Relaxed structures from a DFT study of interstitial Ni in B4C (Cm)

They can include metastable forms and reference structures, such as a clean host or a free molecule. Learned potentials proposed many of the starting structures, and made any amorphous part.

A periodic cell (B252C63Ni, charge -1, net moment 1 μB), relaxed in r2SCAN:
316
Lattice="1.4589 0 13.2618 -10.6971 -8.391 -4.4211 10.6971 -8.391 4.4211" pbc="T T T"
B -8.279 -9.208 -3.089
B -8.325 -7.456 -3.066
B -5.33 -9.763 -2.138
B -5.375 -7.016 -2.146
B -4.459 -11.189 -1.622
B -8.899 -8.362 -1.624
B -4.5 -5.593 -1.631
B -6.252 -11.187 -1.503
B -6.296 -5.591 -1.517
C -5.235 -8.387 -1.313
B -2.2 -11.186 -0.858
B -6.589 -8.402 -0.863
B -2.221 -5.593 -0.849
C -3.527 -11.188 -0.325
C -7.927 -8.39 -0.347
C -3.557 -5.592 -0.337
C -2.641 -13.984 -0.021
B -4.373 -8.387 0.008
C -2.642 -8.392 -0.022
B -0.021 -5.607 -0.001
C -2.649 -2.797 -0.029
B 0.864 -15.335 0.52
B 0.872 -12.622 0.522
B -3.498 -12.547 0.53
B -7.875 -9.753 0.525
B -3.499 -9.828 0.53
B 0.873 -9.753 0.521
B -7.876 -7.031 0.522
B -3.504 -6.954 0.527
B 0.864 -7.04 0.521
B -3.511 -4.231 0.526
B 0.816 -4.159 0.505
B 0.818 -1.437 0.506
B -1.999 -14.882 1.345
B -1.992 -13.085 1.348
B 2.383 -12.088 1.344
B 2.383 -10.287 1.343
B -1.993 -9.291 1.348
B -1.997 -7.495 1.344
B -6.368 -6.496 1.343
B 2.413 -4.771 1.331
B -2.004 -3.699 1.345
B -2.004 -1.895 1.344
B -0.581 -15.855 1.433
B -0.571 -12.097 1.431
B -6.361 -10.289 1.352
B -0.571 -10.279 1.431
B -4.944 -9.3 1.439
B -4.945 -7.482 1.437
B -0.583 -6.521 1.434
B 2.372 -6.526 1.353
B -0.595 -4.705 1.437
Ni 2.134 -2.791 1.43
B -0.595 -0.889 1.436
B 0.929 -15.337 2.274
B -3.428 -12.561 2.278
B 0.946 -12.605 2.272
B 5.323 -12.56 2.272
B -7.796 -9.764 2.277
B -3.428 -9.813 2.278
B 0.947 -9.77 2.271
B 5.322 -9.815 2.274
B -7.805 -7.018 2.273
B -3.431 -6.968 2.274
B 0.928 -7.038 2.274
B 5.324 -6.968 2.275
B -3.439 -4.219 2.275
B 0.892 -4.213 2.308
B 5.366 -4.22 2.286
B 0.889 -1.382 2.311
B -2.556 -13.985 2.793
B 1.822 -11.188 2.789
B -2.557 -8.391 2.792
B 6.197 -8.392 2.791
B 1.8 -5.624 2.796
B -2.567 -2.797 2.79
B 0.023 -11.187 2.9
B -4.352 -8.389 2.909
B 4.401 -8.392 2.904
B 0.003 -5.619 2.914
C 1.074 -13.971 3.103
C -3.302 -11.187 3.103
C 5.45 -11.188 3.098
C -7.672 -8.389 3.102
C 1.073 -8.404 3.103
C -3.304 -5.595 3.101
C 5.462 -5.596 3.108
C 1.067 -2.801 3.166
B -0.271 -13.98 3.572
B -4.648 -11.188 3.578
B 4.107 -11.188 3.575
B -9.015 -8.394 3.579
B -0.272 -8.391 3.57
B 8.478 -8.395 3.576
B -4.647 -5.601 3.576
B 4.108 -5.586 3.561
B -0.276 -2.794 3.626
C -1.608 -13.985 4.083
C -5.984 -11.188 4.088
C 2.769 -11.187 4.082
C -1.608 -8.39 4.082
C 7.14 -8.392 4.085
C -5.985 -5.594 4.082
C 2.769 -5.596 4.075
C -1.634 -2.795 4.082
B 1.948 -13.983 4.42
C 3.68 -13.985 4.395
B -2.43 -11.187 4.422
C -0.694 -11.189 4.393
B 6.314 -11.187 4.422
B -6.806 -8.396 4.428
C -5.072 -8.394 4.4
B 1.946 -8.391 4.42
C 3.679 -8.391 4.396
B 10.679 -8.377 4.419
B -2.438 -5.594 4.425
C -0.707 -5.603 4.399
B 6.324 -5.595 4.429
C 3.704 -2.798 4.405
B 1.949 -2.797 4.457
B -1.558 -12.623 4.945
B 2.82 -12.548 4.944
B -1.557 -9.752 4.943
B 2.818 -9.827 4.946
B 7.187 -9.753 4.947
B -5.931 -6.959 4.943
B -1.564 -7.032 4.949
B 2.821 -6.954 4.944
B 7.193 -7.031 4.949
B -1.567 -4.153 4.946
B 2.822 -4.234 4.949
B -5.936 -9.833 4.96
B -0.052 -15.88 5.765
B 1.375 -14.895 5.85
B 4.327 -13.086 5.763
B -0.042 -12.088 5.759
B -0.042 -10.287 5.759
B -4.431 -9.298 5.775
B 4.326 -9.29 5.764
B -4.426 -7.496 5.767
B 4.329 -7.489 5.765
B -0.052 -6.494 5.766
B -0.052 -4.689 5.76
B 4.334 -3.697 5.773
B -0.052 -0.904 5.763
B 1.378 -13.076 5.852
B -2.998 -12.096 5.857
B 5.742 -12.096 5.854
B -2.999 -10.28 5.858
B 5.743 -10.279 5.855
B -7.383 -9.304 5.861
B 1.376 -9.298 5.852
B -7.375 -7.483 5.852
B 1.375 -7.48 5.853
B -3.006 -6.509 5.858
B 5.751 -6.502 5.858
B -3.006 -4.69 5.856
B 5.754 -4.684 5.862
B 1.375 -3.706 5.863
B 1.377 -1.887 5.865
B -1.474 -12.608 6.691
B 2.893 -12.563 6.692
B -5.871 -9.829 6.715
B -1.476 -9.766 6.689
B 2.893 -9.812 6.693
B 7.259 -9.766 6.695
B -5.861 -6.97 6.691
B -1.486 -7.019 6.695
B 2.894 -6.965 6.694
B 7.265 -7.016 6.697
B -1.49 -4.172 6.691
B 2.898 -4.221 6.702
B 3.767 -13.986 7.21
B -0.596 -11.188 7.203
B -4.99 -8.394 7.214
B 3.767 -8.39 7.211
B -0.611 -5.594 7.208
B 3.768 -2.799 7.218
B 1.971 -13.986 7.322
B -2.384 -11.187 7.326
B 6.337 -11.187 7.322
B -6.789 -8.388 7.323
B 1.971 -8.389 7.323
B 10.698 -8.366 7.335
B -2.409 -5.595 7.325
B 6.345 -5.593 7.331
B 1.965 -2.796 7.326
C -1.348 -13.981 7.519
C -5.744 -11.186 7.546
C 3.025 -11.188 7.517
C -1.346 -8.394 7.518
C 7.392 -8.39 7.523
C -5.733 -5.594 7.52
C 3.025 -5.595 7.526
C -1.363 -2.797 7.512
B 1.682 -11.185 7.992
B -2.693 -8.385 7.984
B 6.05 -8.385 7.998
B 1.682 -5.59 8.004
C 0.346 -11.188 8.499
C -4.027 -8.383 8.497
C 4.712 -8.389 8.504
C 0.337 -5.594 8.496
B -0.481 -13.983 8.841
C 1.251 -13.986 8.814
B -4.783 -11.185 8.807
C -3.076 -11.188 8.814
B 3.89 -11.186 8.842
C 5.621 -11.188 8.816
C -7.519 -8.37 8.809
B -0.481 -8.391 8.84
C 1.251 -8.39 8.814
B 8.259 -8.388 8.847
C 9.989 -8.382 8.821
B -4.863 -5.591 8.841
C -3.131 -5.592 8.817
B 3.892 -5.587 8.85
C 5.624 -5.589 8.822
B -0.495 -2.795 8.833
C 1.24 -2.797 8.81
B 0.389 -15.422 9.363
B -3.964 -12.627 9.361
B 4.761 -12.625 9.365
B 0.394 -12.549 9.362
B 0.396 -9.826 9.363
B 4.763 -9.751 9.365
B 9.13 -9.83 9.369
B -3.959 -9.747 9.361
B -3.99 -7.029 9.365
B 0.389 -6.952 9.362
B 4.764 -7.025 9.367
B 9.134 -6.951 9.369
B -3.99 -4.155 9.366
B 0.379 -4.232 9.357
B 4.761 -4.151 9.382
B 0.38 -1.36 9.357
B 1.9 -14.889 10.183
B 1.901 -13.088 10.182
B -2.446 -12.086 10.193
B 6.272 -12.089 10.184
B -2.441 -10.293 10.191
B 6.273 -10.286 10.184
B 1.902 -9.286 10.182
B 1.9 -7.485 10.181
B -2.48 -6.495 10.184
B 6.27 -6.488 10.188
B -2.483 -4.693 10.181
B 6.269 -4.687 10.197
B 1.889 -3.695 10.179
B 1.889 -1.897 10.178
B -1.054 -14.893 10.272
B -1.043 -13.075 10.276
B 3.32 -12.097 10.274
B 3.321 -10.277 10.274
B -5.353 -10.221 10.275
B -1.042 -9.302 10.277
B 7.692 -9.295 10.278
B -1.054 -7.484 10.27
B 7.691 -7.475 10.279
B -5.435 -6.492 10.276
B 3.32 -6.498 10.274
B 3.317 -4.678 10.285
B -1.069 -3.705 10.262
B -1.068 -1.887 10.262
B 0.46 -15.407 11.111
B 0.47 -12.562 11.11
B 4.836 -12.61 11.114
B 0.471 -9.813 11.11
B 4.837 -9.764 11.114
B 9.207 -9.81 11.115
B 0.458 -6.968 11.109
B 4.836 -7.013 11.114
B 9.211 -6.965 11.115
B 0.444 -4.219 11.101
B 4.83 -4.154 11.137
B 0.444 -1.373 11.1
B 1.339 -13.985 11.627
B 5.711 -11.188 11.63
B 1.338 -8.39 11.627
B 10.086 -8.389 11.63
B 5.707 -5.591 11.636
B 1.304 -2.797 11.6
B -0.458 -13.983 11.745
B 3.915 -11.187 11.745
B -0.458 -8.39 11.744
B 8.288 -8.387 11.747
B 3.908 -5.595 11.745
B -0.479 -2.796 11.727
C 0.603 -11.188 11.93
C 4.964 -8.39 11.942
C 0.578 -5.595 11.934
B 3.62 -13.99 12.411
B 7.996 -11.188 12.417
B 3.621 -8.386 12.414
B 8.004 -5.598 12.409
B 3.669 -2.799 12.704
C 2.282 -13.979 12.919
C 6.657 -11.187 12.922
C 2.282 -8.396 12.919
C 11.036 -8.389 12.917
C 6.669 -5.6 12.921
C 2.206 -2.798 12.866
C 3.195 -11.189 13.238
C 7.566 -8.392 13.239
C 3.173 -5.615 13.229
B 1.459 -11.187 13.259
B 5.834 -8.391 13.263
B 6.705 -9.828 13.788
B 6.708 -6.954 13.788
B 8.213 -9.292 14.602
B 8.219 -7.491 14.606
B 5.266 -13.071 14.695
B 5.265 -9.303 14.696
B 5.263 -7.491 14.698
B 5.34 -3.758 14.696
C 11.276 -8.389 16.356

A periodic cell (B252C63Ni, charge +1, net moment 1 μB), relaxed in r2SCAN:
316
Lattice="1.4589 0 13.2618 -10.6971 -8.391 -4.4211 10.6971 -8.391 4.4211" pbc="T T T"
B -8.319 -9.202 -3.093
B -8.32 -7.454 -3.074
B -5.337 -9.754 -2.132
B -5.375 -7.013 -2.147
B -4.456 -11.188 -1.618
B -8.888 -8.362 -1.623
B -4.502 -5.592 -1.631
B -6.229 -11.187 -1.488
B -6.297 -5.589 -1.517
C -5.239 -8.386 -1.314
B -2.227 -5.595 -0.856
B -2.187 -11.188 -0.835
B -6.581 -8.374 -0.831
C -3.524 -11.188 -0.328
C -7.929 -8.389 -0.344
C -3.558 -5.594 -0.337
C -2.641 -13.984 -0.023
B -4.37 -8.389 0.007
C -2.641 -8.394 -0.023
B -0.033 -5.618 -0.005
C -2.652 -2.798 -0.03
B 0.864 -15.33 0.516
B 0.872 -12.621 0.523
B -3.497 -12.549 0.529
B -3.499 -9.827 0.53
B 0.874 -9.756 0.522
B -7.873 -9.748 0.527
B -7.88 -7.025 0.525
B -3.503 -6.954 0.526
B 0.863 -7.047 0.517
B -3.514 -4.233 0.524
B 0.806 -4.181 0.497
B 0.805 -1.415 0.498
B -1.999 -14.878 1.344
B -1.992 -13.083 1.348
B 2.382 -12.088 1.344
B -6.365 -10.286 1.348
B 2.383 -10.289 1.343
B -1.993 -9.294 1.348
B -1.999 -7.499 1.344
B -6.369 -6.496 1.343
B 2.376 -6.532 1.347
B 2.375 -4.783 1.327
B -2.01 -3.698 1.342
B -2.009 -1.896 1.342
B -0.581 -15.855 1.432
B -0.571 -12.096 1.431
B -0.571 -10.28 1.432
B -4.943 -9.3 1.436
B -4.946 -7.483 1.436
B -0.582 -6.522 1.433
B -0.603 -4.707 1.439
Ni 2.134 -2.797 1.397
B -0.603 -0.888 1.439
B 0.936 -15.338 2.277
B -3.428 -12.562 2.277
B 0.944 -12.606 2.273
B 5.322 -12.56 2.272
B -7.803 -9.763 2.277
B -3.43 -9.814 2.278
B 0.945 -9.77 2.271
B 5.321 -9.816 2.273
B -7.807 -7.017 2.273
B -3.43 -6.968 2.274
B 0.935 -7.039 2.278
B 5.323 -6.973 2.274
B -3.441 -4.22 2.274
B 0.887 -4.218 2.303
B 5.359 -4.23 2.291
B 0.886 -1.378 2.305
B -2.556 -13.984 2.793
B 1.821 -11.188 2.79
B -2.556 -8.392 2.793
B 6.195 -8.394 2.79
B 1.809 -5.624 2.797
B -2.569 -2.797 2.788
B 0.023 -11.187 2.901
B -4.352 -8.391 2.907
B 4.4 -8.395 2.905
B -0.002 -5.625 2.913
C 1.07 -13.975 3.102
C -3.301 -11.188 3.102
C 5.447 -11.188 3.098
C -7.676 -8.391 3.1
C 1.07 -8.402 3.102
C -3.305 -5.595 3.099
C 5.458 -5.599 3.107
C 1.053 -2.798 3.152
B -0.271 -13.969 3.585
B -4.643 -11.188 3.581
B 4.105 -11.188 3.575
B -9.02 -8.388 3.577
B -0.271 -8.408 3.585
B 8.47 -8.391 3.565
B -4.648 -5.595 3.576
B 4.116 -5.611 3.59
B -0.298 -2.798 3.594
C -1.611 -13.984 4.084
C -5.983 -11.188 4.083
C 2.767 -11.188 4.082
C -1.611 -8.392 4.084
C 7.139 -8.392 4.084
C -5.985 -5.595 4.081
C 2.768 -5.596 4.077
C -1.632 -2.797 4.085
B 1.945 -13.981 4.42
C 3.678 -13.984 4.395
B -2.429 -11.188 4.421
C -0.695 -11.189 4.394
B 6.312 -11.188 4.421
B -6.808 -8.394 4.423
C -5.075 -8.394 4.397
B 1.945 -8.394 4.42
C 3.678 -8.394 4.395
B 10.665 -8.367 4.415
B -2.44 -5.596 4.423
C -0.708 -5.603 4.4
B 6.327 -5.595 4.428
B 1.951 -2.797 4.45
C 3.692 -2.798 4.403
B -1.557 -12.622 4.945
B 2.819 -12.548 4.944
B -1.555 -9.754 4.944
B 2.817 -9.829 4.945
B 7.184 -9.752 4.944
B -5.934 -6.956 4.943
B -1.565 -7.035 4.948
B 2.819 -6.96 4.945
B 7.193 -7.031 4.947
B -1.566 -4.161 4.947
B 2.822 -4.238 4.949
B -5.936 -9.831 4.95
B -0.05 -15.88 5.764
B 4.326 -13.086 5.763
B -0.044 -12.089 5.76
B -0.043 -10.288 5.76
B -4.425 -9.293 5.768
B 4.325 -9.291 5.763
B -4.427 -7.493 5.763
B 4.329 -7.49 5.764
B -0.051 -6.497 5.764
B -0.051 -4.694 5.763
B 4.332 -3.7 5.769
B -0.051 -0.901 5.763
B 1.372 -14.893 5.852
B 1.376 -13.075 5.852
B -2.999 -12.096 5.855
B 5.742 -12.097 5.854
B -2.998 -10.279 5.855
B 5.742 -10.279 5.854
B -7.382 -9.305 5.856
B 1.375 -9.3 5.851
B -7.378 -7.483 5.852
B 1.373 -7.483 5.852
B -3.007 -6.506 5.855
B 5.751 -6.502 5.856
B -3.007 -4.688 5.856
B 5.754 -4.684 5.857
B 1.375 -3.708 5.861
B 1.376 -1.886 5.861
B -1.477 -12.61 6.69
B 2.893 -12.563 6.692
B -5.863 -9.818 6.7
B -1.476 -9.766 6.689
B 2.891 -9.813 6.693
B 7.257 -9.764 6.694
B -5.861 -6.968 6.691
B -1.486 -7.018 6.694
B 2.891 -6.968 6.693
B 7.266 -7.016 6.696
B -1.488 -4.173 6.692
B 2.893 -4.222 6.699
B 3.766 -13.986 7.21
B -0.597 -11.188 7.205
B -4.987 -8.391 7.211
B 3.766 -8.391 7.21
B -0.611 -5.596 7.209
B 3.768 -2.797 7.215
B 1.97 -13.984 7.323
B -2.383 -11.187 7.318
B 6.336 -11.187 7.324
B -6.786 -8.388 7.317
B 1.97 -8.39 7.323
B 10.695 -8.36 7.335
B -2.409 -5.596 7.324
B 6.345 -5.593 7.328
B 1.971 -2.796 7.327
C -1.347 -13.982 7.517
C -5.718 -11.188 7.531
C 3.023 -11.188 7.517
C -1.346 -8.394 7.516
C 7.392 -8.391 7.52
C -5.731 -5.594 7.518
C 3.021 -5.594 7.521
C -1.36 -2.797 7.511
B 1.683 -11.188 7.995
B -2.691 -8.378 7.98
B 6.049 -8.39 7.997
B 1.678 -5.598 7.998
C 0.344 -11.188 8.5
C -4.028 -8.384 8.497
C 4.712 -8.39 8.502
C 0.337 -5.596 8.498
B -0.481 -13.985 8.838
C 1.25 -13.987 8.814
B -4.777 -11.188 8.803
C -3.082 -11.189 8.811
B 3.889 -11.188 8.841
C 5.62 -11.189 8.816
C -7.522 -8.37 8.807
B -0.481 -8.391 8.839
C 1.25 -8.391 8.814
B 8.257 -8.387 8.844
C 9.989 -8.383 8.821
B -4.863 -5.59 8.838
C -3.13 -5.594 8.817
B 3.889 -5.59 8.844
C 5.622 -5.593 8.819
B -0.494 -2.796 8.834
C 1.24 -2.798 8.81
B 0.387 -15.421 9.362
B -3.951 -12.639 9.356
B 4.76 -12.624 9.365
B 0.394 -12.549 9.361
B 0.392 -9.828 9.362
B 4.762 -9.752 9.364
B 9.129 -9.824 9.368
B -3.949 -9.738 9.354
B -3.988 -7.026 9.365
B 0.389 -6.955 9.361
B 4.761 -7.029 9.364
B 9.134 -6.95 9.368
B -3.99 -4.156 9.364
B 0.379 -4.234 9.357
B 4.763 -4.155 9.37
B 0.38 -1.36 9.356
B 1.898 -14.887 10.182
B 1.901 -13.086 10.181
B -2.453 -12.09 10.185
B 6.271 -12.089 10.184
B -2.453 -10.287 10.184
B 6.271 -10.288 10.183
B 1.9 -9.29 10.181
B 1.899 -7.49 10.182
B -2.479 -6.494 10.185
B 6.27 -6.493 10.184
B -2.483 -4.693 10.182
B 6.273 -4.692 10.189
B 1.889 -3.698 10.176
B 1.89 -1.898 10.175
B -1.056 -14.893 10.271
B -1.043 -13.079 10.273
B 3.319 -12.097 10.273
B -5.326 -10.276 10.278
B 3.32 -10.279 10.274
B -1.044 -9.297 10.273
B 7.689 -9.296 10.277
B -1.055 -7.483 10.271
B 7.691 -7.478 10.277
B -5.429 -6.491 10.273
B 3.318 -6.501 10.273
B 3.316 -4.68 10.277
B -1.067 -3.706 10.264
B -1.066 -1.887 10.265
B 0.458 -15.405 11.11
B 0.468 -12.562 11.11
B 4.835 -12.61 11.113
B 0.466 -9.814 11.111
B 4.836 -9.766 11.112
B 9.208 -9.812 11.114
B 0.459 -6.971 11.109
B 4.835 -7.018 11.113
B 9.212 -6.967 11.114
B 0.446 -4.221 11.102
B 4.835 -4.167 11.121
B 0.447 -1.373 11.101
B 1.337 -13.985 11.627
B 5.711 -11.188 11.63
B 1.337 -8.392 11.627
B 10.086 -8.39 11.63
B 5.71 -5.595 11.632
B 1.306 -2.798 11.599
B -0.459 -13.983 11.745
B 3.914 -11.187 11.745
B -0.459 -8.392 11.745
B 8.288 -8.388 11.746
B 3.912 -5.596 11.738
B -0.477 -2.796 11.732
C 0.604 -11.188 11.932
C 4.966 -8.391 11.939
C 0.576 -5.596 11.933
B 3.621 -13.974 12.406
B 7.995 -11.188 12.412
B 3.621 -8.402 12.406
B 8.005 -5.607 12.401
B 3.654 -2.797 12.53
C 2.284 -13.979 12.919
C 6.658 -11.188 12.922
C 2.284 -8.398 12.919
C 11.034 -8.39 12.918
C 6.669 -5.602 12.918
C 2.237 -2.797 12.872
C 3.194 -11.189 13.238
C 7.566 -8.393 13.238
C 3.174 -5.617 13.227
B 1.462 -11.188 13.26
B 5.834 -8.394 13.26
B 6.705 -9.83 13.786
B 6.71 -6.959 13.786
B 8.213 -9.292 14.603
B 8.218 -7.491 14.606
B 5.264 -13.071 14.694
B 5.264 -9.304 14.694
B 5.268 -7.494 14.696
B 5.37 -3.709 14.699
C 11.274 -8.389 16.354

A periodic cell (B96C24Ni, charge +2, net moment 2 μB), relaxed in HSE06:
121
Lattice="-4.8622 0 8.8409 -8.7521 -5.594 -0.0004 8.7521 -5.594 0.0004" pbc="T T T"
B 0.867 -9.739 0.519
B 0.87 -7.042 0.515
B 5.244 -6.956 0.526
B -3.471 -6.939 0.514
B -3.506 -4.231 0.525
B 0.807 -4.196 0.48
B 5.283 -4.247 0.512
B 0.81 -1.397 0.481
B -1.987 -9.285 1.343
B -1.987 -7.498 1.342
B -6.375 -6.391 1.333
B 2.377 -4.798 1.331
B -2.011 -3.696 1.345
B -2.011 -1.899 1.343
B -0.576 -10.262 1.431
B -4.847 -7.47 1.438
B 3.811 -7.489 1.435
B -0.575 -6.517 1.43
B 2.373 -6.536 1.357
B -6.38 -4.653 1.354
B -0.605 -4.705 1.428
B -4.942 -3.696 1.437
B 3.907 -3.714 1.44
Ni 2.106 -2.798 1.386
B -0.604 -0.887 1.431
B 0.933 -9.747 2.279
B -7.88 -6.959 2.308
B -3.401 -6.955 2.29
B 0.933 -7.033 2.276
B 5.317 -6.968 2.278
B -3.434 -4.217 2.276
B 0.87 -4.226 2.308
B 5.352 -4.232 2.287
B -2.528 -8.39 2.802
B -6.945 -5.563 2.806
B 1.807 -5.622 2.805
B -2.559 -2.795 2.792
B -4.297 -8.391 2.935
B -8.758 -5.558 2.916
B -0.007 -5.63 2.915
B -4.353 -2.797 2.91
C 1.073 -8.389 3.105
C -3.295 -5.588 3.105
C 5.456 -5.597 3.106
C 1.096 -2.795 3.118
B -0.277 -2.797 3.545
B -0.261 -8.39 3.609
B -4.637 -5.574 3.593
B 4.114 -5.611 3.594
C -1.604 -8.39 4.097
C -5.988 -5.591 4.078
C 2.763 -5.594 4.078
C -1.601 -2.796 4.079
B -6.792 -8.391 4.445
C -5.063 -8.388 4.403
C -9.461 -5.584 4.405
B -2.428 -5.593 4.425
C -0.707 -5.599 4.405
B -6.803 -2.798 4.42
C -5.08 -2.795 4.396
B -2.429 -0.004 4.426
B 2.812 -6.955 4.943
B -5.931 -6.949 4.946
B -5.936 -4.231 4.943
B -1.554 -4.16 4.943
B 2.825 -4.237 4.944
B -1.55 -1.434 4.942
B -1.565 -9.752 4.954
B -1.56 -7.029 4.952
B -4.424 -9.292 5.764
B -4.425 -7.49 5.763
B -8.8 -6.49 5.764
B -0.054 -6.495 5.77
B -8.807 -4.693 5.768
B -0.049 -4.698 5.764
B -4.432 -3.697 5.755
B -4.433 -1.896 5.753
B -3.004 -10.282 5.855
B -7.377 -7.481 5.853
B 1.371 -7.483 5.852
B -3.002 -6.5 5.855
B -3.003 -4.681 5.851
B -7.38 -3.704 5.853
B 1.377 -3.706 5.855
B -3.001 -0.912 5.854
B -1.489 -9.762 6.697
B -5.862 -6.97 6.689
B -1.487 -7.018 6.695
B 2.885 -6.963 6.688
B -5.865 -4.221 6.687
B -1.484 -4.175 6.689
B 2.893 -4.218 6.687
B -1.481 -1.417 6.688
B -4.985 -8.39 7.206
B -9.367 -5.589 7.214
B -0.616 -5.595 7.215
B -5.004 -2.795 7.183
B -6.771 -8.392 7.32
B -11.162 -5.589 7.323
B -2.411 -5.6 7.321
B -6.791 -2.797 7.326
C -1.35 -8.39 7.519
C -5.734 -5.597 7.507
C 3.019 -5.589 7.508
C -1.32 -2.796 7.513
B -2.707 -2.795 7.826
B -2.698 -8.391 7.973
B -7.084 -5.579 7.965
B 1.668 -5.607 7.966
C -4.036 -8.391 8.495
C -8.414 -5.586 8.499
C 0.338 -5.6 8.499
C -4.024 -2.796 8.466
B -4.895 -11.158 8.835
B -9.181 -8.391 8.815
C -7.482 -8.388 8.813
C -11.898 -5.574 8.812
B -4.893 -5.626 8.832
C -3.146 -5.611 8.81
B -9.239 -2.798 8.839
C -7.512 -2.796 8.82

A periodic cell (B96C24Ni, charge +1, net moment 1 μB), relaxed in HSE06:
121
Lattice="-4.8622 0 8.8409 -8.7521 -5.594 -0.0004 8.7521 -5.594 0.0004" pbc="T T T"
B 0.868 -9.743 0.515
B 0.869 -7.038 0.515
B 5.246 -6.958 0.521
B -3.462 -6.941 0.51
B -3.508 -4.231 0.522
B 0.808 -4.185 0.494
B 5.289 -4.246 0.51
B 0.807 -1.411 0.495
B -1.979 -9.289 1.341
B -1.976 -7.497 1.338
B 2.374 -6.525 1.345
B -6.374 -6.41 1.323
B 2.373 -4.781 1.322
B -6.378 -4.664 1.342
B -2.012 -3.698 1.345
B -2.009 -1.901 1.342
B -0.57 -10.263 1.43
B -4.836 -7.469 1.429
B 3.807 -7.485 1.427
B -0.572 -6.514 1.43
B -0.602 -4.704 1.432
B -4.947 -3.696 1.431
B 3.915 -3.71 1.431
Ni 2.143 -2.797 1.403
B -0.604 -0.884 1.436
B 0.94 -9.752 2.272
B -3.393 -6.956 2.285
B 0.937 -7.027 2.271
B 5.315 -6.968 2.272
B -3.439 -4.217 2.272
B 0.882 -4.217 2.3
B 5.356 -4.23 2.284
B 0.882 -1.375 2.303
B -2.518 -8.391 2.796
B -6.94 -5.57 2.794
B 1.81 -5.615 2.794
B -2.568 -2.796 2.79
B -4.288 -8.389 2.927
B -8.749 -5.565 2.913
B 0 -5.619 2.911
B -4.36 -2.795 2.902
C 1.076 -8.389 3.093
C -3.293 -5.588 3.103
C 5.458 -5.598 3.103
C 1.053 -2.796 3.144
B -0.257 -8.389 3.599
B -4.638 -5.579 3.584
B 4.114 -5.608 3.585
B -0.3 -2.798 3.588
C -1.597 -8.39 4.094
C -5.987 -5.592 4.073
C 2.765 -5.593 4.073
C -1.634 -2.796 4.087
B -6.803 -8.391 4.442
C -5.068 -8.389 4.393
B 1.944 -8.392 4.415
C -9.461 -5.589 4.402
B -2.429 -5.591 4.427
C -0.708 -5.599 4.402
C -5.085 -2.798 4.389
B -2.43 -0.003 4.428
B -1.562 -9.753 4.95
B -5.932 -6.952 4.94
B 2.812 -6.956 4.937
B -5.94 -4.231 4.939
B 2.82 -4.234 4.939
B -1.561 -7.028 4.951
B -1.563 -4.157 4.951
B -1.564 -1.437 4.952
B -4.425 -9.293 5.755
B -4.424 -7.492 5.754
B 1.366 -7.479 5.844
B -8.809 -6.498 5.767
B -0.058 -6.492 5.764
B -8.809 -4.699 5.76
B -0.054 -4.694 5.765
B -7.387 -3.703 5.847
B -4.435 -3.697 5.755
B -4.434 -1.901 5.752
B -3.001 -10.278 5.851
B -7.374 -7.48 5.857
B -3.003 -6.499 5.853
B -3.006 -4.681 5.854
B 1.377 -3.703 5.86
B -3.007 -0.908 5.857
B -1.487 -9.765 6.693
B -5.856 -6.968 6.684
B -1.488 -7.014 6.693
B 2.882 -6.966 6.68
B -5.872 -4.218 6.682
B -1.489 -4.164 6.699
B 2.896 -4.219 6.684
B -1.49 -1.428 6.699
B -4.977 -8.39 7.199
B -9.367 -5.594 7.21
B -0.615 -5.591 7.211
B -5.01 -2.795 7.182
B -6.759 -8.39 7.32
B -11.163 -5.591 7.319
B -2.411 -5.593 7.319
B -6.793 -2.794 7.315
C -1.35 -8.39 7.514
C -5.732 -5.596 7.505
C 3.022 -5.59 7.506
C -1.341 -2.796 7.529
B -2.697 -8.39 7.975
B -7.081 -5.578 7.964
B 1.673 -5.609 7.966
B -2.669 -2.795 8.106
C -4.036 -8.39 8.493
C -8.411 -5.585 8.496
C 0.342 -5.601 8.496
C -4.083 -2.796 8.456
B -4.888 -11.167 8.835
B -9.156 -8.391 8.802
C -7.465 -8.39 8.81
B -0.487 -8.392 8.836
C -11.898 -5.575 8.806
B -4.888 -5.616 8.833
C -3.146 -5.613 8.806
C -7.514 -2.798 8.814
